Relaxed crystal structures

Nd4GaTe3 (P2/c), relaxed in r2SCAN+rVV10:
{"group": "P2/c", "cell": {"a": 7.749, "b": 8.916, "c": 7.654, "beta": 109.42}, "sites": [["Nd", "4g", 0.2314, 0.1163, 0.0009], ["Nd", "4g", 0.2369, 0.3576, 0.4852], ["Ga", "2e", 0, 0.1245, 0.25], ["Te", "2e", 0, 0.6222, 0.25], ["Te", "2f", 0.5, 0.3794, 0.25], ["Te", "2f", 0.5, 0.8754, 0.25]]}

TlPr4Te3 (I4/mmm), relaxed in r2SCAN+rVV10:
{"group": "I4/mmm", "cell": {"a": 6.39, "c": 12.786}, "sites": [["Tl", "2a", 0, 0, 0], ["Pr", "4c", 0, 0.5, 0], ["Pr", "4e", 0, 0, 0.247], ["Te", "2b", 0, 0, 0.5], ["Te", "4d", 0, 0.5, 0.25]]}

Nd4AsTe3 (C2/m), relaxed in r2SCAN+rVV10:
{"group": "C2/m", "cell": {"a": 14.767, "b": 4.379, "c": 7.697, "beta": 100.41}, "sites": [["As", "2a", 0, 0, 0], ["Te", "2d", 0, 0.5, 0.5], ["Te", "4i", 0.2426, 0, 0.7456], ["Nd", "4i", 0.1174, 0, 0.3482], ["Nd", "4i", 0.6125, 0, 0.892]]}

Nd4SbTe3 (Cmmm), relaxed in r2SCAN+rVV10:
{"group": "Cmmm", "cell": {"a": 8.982, "b": 12.678, "c": 4.483}, "sites": [["Nd", "4g", 0.2586, 0, 0], ["Nd", "4j", 0, 0.2549, 0.5], ["Sb", "2c", 0.5, 0, 0.5], ["Te", "2d", 0, 0, 0.5], ["Te", "4e", 0.25, 0.25, 0]]}

Nd4AsTe3 (Cmmm), relaxed in PBEsol:
{"group": "Cmmm", "cell": {"a": 8.855, "b": 12.411, "c": 4.331}, "sites": [["Nd", "4g", 0.2737, 0, 0], ["Nd", "4j", 0, 0.2644, 0.5], ["As", "2c", 0.5, 0, 0.5], ["Te", "2d", 0, 0, 0.5], ["Te", "4e", 0.25, 0.25, 0]]}
